Relaxed surfaces of Mo2O3 (Pbcn)

Miller indices refer to the conventional cell with roughly a = 7.7 Å, b = 5.4 Å, c = 5.6 Å. A slab's termination, or an adsorbate's site, needn't be the most stable one. Unless it was free, the lattice is the bulk crystal's, which may come from another functional.

A (100) slab with O added as an adsorbate (8 Mo and 13 O atoms, net moment 2 μB), relaxed in r2SCAN+U with the first 6 atoms held:
21
Lattice="5.4273 0 0 0 5.6098 0 0 0 20.7191" pbc="T T F"
O 0.528 2.125 6.081
O 4.898 4.929 6.082
Mo 1.262 0.24 6.484
Mo 4.166 3.046 6.485
O 2.99 1.416 7.133
O 2.438 4.222 7.136
Mo 4.059 5.419 7.944
Mo 1.372 2.623 7.965
O 0.578 0.604 8.404
O 4.841 3.417 8.413
O 3.283 0.589 9.82
O 2.103 3.405 9.811
Mo 4.009 2.626 10.25
Mo 1.348 5.363 10.241
O 0.282 1.451 11.108
O 5.184 4.167 11.151
Mo 3.968 0.205 11.72
O 3.051 2.067 12.039
Mo 1.294 2.974 12.092
O 2.202 4.765 12.063
O 0.735 2.79 13.652

A (100) slab (8 Mo and 12 O atoms), relaxed in r2SCAN+U with the first 6 atoms held:
20
Lattice="5.4273 0 0 0 5.6098 0 0 0 20.7191" pbc="T T F"
O 0.528 2.125 6.081
O 4.898 4.929 6.082
Mo 1.262 0.24 6.484
Mo 4.166 3.046 6.485
O 2.99 1.416 7.133
O 2.438 4.222 7.136
Mo 1.368 2.619 7.951
Mo 4.06 5.425 7.951
O 0.578 0.613 8.398
O 4.851 3.418 8.398
O 3.29 0.615 9.822
O 2.137 3.42 9.823
Mo 4.081 2.62 10.271
Mo 1.347 5.425 10.271
O 0.274 1.415 11.088
O 5.15 4.224 11.086
Mo 3.972 0.242 11.736
Mo 1.45 3.047 11.736
O 3.239 2.125 12.14
O 2.183 4.93 12.142
